Relaxed structures: F-43m InAs(110) on Pnma GeS(100)

3 cells of InAs(110) on 5 of GeS(100), with [1-10] along [001]; the film is strained by +2.4% and −1.4% in the plane and +0.1% along its normal. The learned potential PET-MAD placed the film on the substrate, for up to three pairs of terminations. DFT then relaxed up to 6 Å on each side of the interface, with the rest of the substrate held and the rest of the film rigid, and the same atoms of each slab alone.

The slab of Pnma GeS(100) alone (50 Ge and 50 S atoms), relaxed in r2SCAN+rVV10:
100
Lattice="0 4.4093 0 -18.0104 0 0 0 0 38.4" pbc="T T F"
Ge -15.31 2.646 7.247
Ge -11.707 2.646 7.247
Ge -8.105 2.646 7.247
Ge -4.503 2.646 7.247
Ge -0.901 2.646 7.247
S -17.108 4.247 7.558
S -13.505 4.247 7.558
S -9.903 4.247 7.558
S -6.301 4.247 7.558
S -2.699 4.247 7.558
S -15.305 2.056 9.589
S -11.703 2.056 9.589
S -8.101 2.056 9.589
S -4.499 2.056 9.589
S -0.897 2.056 9.589
Ge -17.107 0.457 9.89
Ge -13.505 0.457 9.89
Ge -9.902 0.457 9.89
Ge -6.3 0.457 9.89
Ge -2.698 0.457 9.89
Ge -15.309 3.83 12.612
Ge -11.707 3.83 12.612
Ge -8.105 3.83 12.612
Ge -4.503 3.83 12.612
Ge -0.901 3.83 12.612
S -17.11 2.235 12.907
S -13.508 2.235 12.907
S -9.906 2.235 12.907
S -6.304 2.235 12.907
S -2.702 2.235 12.907
S -15.309 0.03 14.977
S -11.707 0.03 14.977
S -8.105 0.03 14.977
S -4.503 0.03 14.977
S -0.901 0.03 14.977
Ge -17.11 1.626 15.273
Ge -13.508 1.626 15.273
Ge -9.906 1.626 15.273
Ge -6.304 1.626 15.273
Ge -2.702 1.626 15.273
Ge -15.309 2.784 17.871
Ge -11.707 2.784 17.871
Ge -8.105 2.784 17.871
Ge -4.503 2.784 17.871
Ge -0.901 2.784 17.871
S -17.11 4.379 18.167
S -13.508 4.379 18.167
S -9.906 4.379 18.167
S -6.304 4.379 18.167
S -2.702 4.379 18.167
S -15.309 2.174 20.236
S -11.707 2.174 20.236
S -8.105 2.174 20.236
S -4.503 2.174 20.236
S -0.901 2.174 20.236
Ge -17.11 0.579 20.532
Ge -13.508 0.579 20.532
Ge -9.906 0.579 20.532
Ge -6.304 0.579 20.532
Ge -2.702 0.579 20.532
Ge -15.309 3.83 23.131
Ge -11.707 3.83 23.131
Ge -8.105 3.83 23.131
Ge -4.503 3.83 23.131
Ge -0.901 3.83 23.131
S -17.11 2.235 23.426
S -13.508 2.235 23.426
S -9.906 2.235 23.426
S -6.304 2.235 23.426
S -2.702 2.235 23.426
S -15.309 0.03 25.496
S -11.707 0.03 25.496
S -8.105 0.03 25.496
S -4.503 0.03 25.496
S -0.901 0.03 25.496
Ge -17.11 1.626 25.791
Ge -13.508 1.626 25.791
Ge -9.906 1.626 25.791
Ge -6.304 1.626 25.791
Ge -2.702 1.626 25.791
Ge -15.307 2.676 28.484
Ge -11.704 2.676 28.484
Ge -8.103 2.675 28.484
Ge -4.5 2.676 28.483
Ge -0.898 2.676 28.483
S -17.108 4.274 28.777
S -13.506 4.275 28.776
S -9.903 4.274 28.776
S -6.302 4.273 28.777
S -2.699 4.274 28.775
S -15.306 2.057 30.826
S -11.704 2.056 30.827
S -8.102 2.056 30.827
S -4.499 2.056 30.826
S -0.899 2.057 30.826
Ge -17.108 0.462 31.113
Ge -13.505 0.46 31.112
Ge -9.903 0.46 31.112
Ge -6.301 0.46 31.112
Ge -2.699 0.459 31.111

The strained slab of F-43m InAs(110) alone (33 As and 33 In atoms), relaxed in r2SCAN+rVV10:
66
Lattice="0 4.4093 0 -18.0104 0 0 0 0 35.84" pbc="T T F"
As -13.573 1.689 6.904
As -7.57 1.688 6.904
As -1.567 1.689 6.905
In -14.817 3.894 7.626
In -8.814 3.893 7.626
In -2.811 3.893 7.626
In -12.272 1.687 9.217
In -6.268 1.687 9.217
In -0.265 1.687 9.217
As -16.791 3.892 9.336
As -10.788 3.892 9.336
As -4.785 3.892 9.336
As -13.753 1.682 11.436
As -7.75 1.683 11.436
As -1.746 1.682 11.436
In -15.241 3.887 11.489
In -9.237 3.887 11.489
In -3.234 3.887 11.489
In -12.259 1.677 13.614
In -6.256 1.677 13.614
In -0.252 1.677 13.614
As -16.785 3.882 13.613
As -10.782 3.882 13.613
As -4.779 3.882 13.613
As -13.784 1.677 15.767
As -7.78 1.677 15.767
As -1.777 1.677 15.767
In -15.261 3.882 15.767
In -9.258 3.882 15.767
In -3.254 3.882 15.767
In -12.259 1.677 17.921
In -6.256 1.677 17.921
In -0.252 1.677 17.921
As -16.785 3.882 17.92
As -10.782 3.882 17.92
As -4.779 3.882 17.92
As -13.784 1.677 20.074
As -7.78 1.677 20.074
As -1.777 1.677 20.074
In -15.261 3.882 20.074
In -9.258 3.882 20.074
In -3.254 3.882 20.074
In -12.259 1.677 22.228
In -6.256 1.677 22.228
In -0.252 1.677 22.228
As -16.785 3.882 22.227
As -10.782 3.882 22.227
As -4.779 3.882 22.227
In -15.242 3.887 24.348
In -9.238 3.887 24.348
In -3.235 3.887 24.348
As -13.753 1.683 24.401
As -7.75 1.683 24.401
As -1.746 1.683 24.401
As -16.796 3.892 26.504
As -10.793 3.892 26.504
As -4.789 3.892 26.504
In -12.267 1.688 26.612
In -6.264 1.688 26.612
In -0.26 1.688 26.612
In -14.825 3.893 28.207
In -8.822 3.893 28.207
In -2.818 3.893 28.207
As -13.571 1.688 28.924
As -7.567 1.688 28.924
As -1.564 1.688 28.924
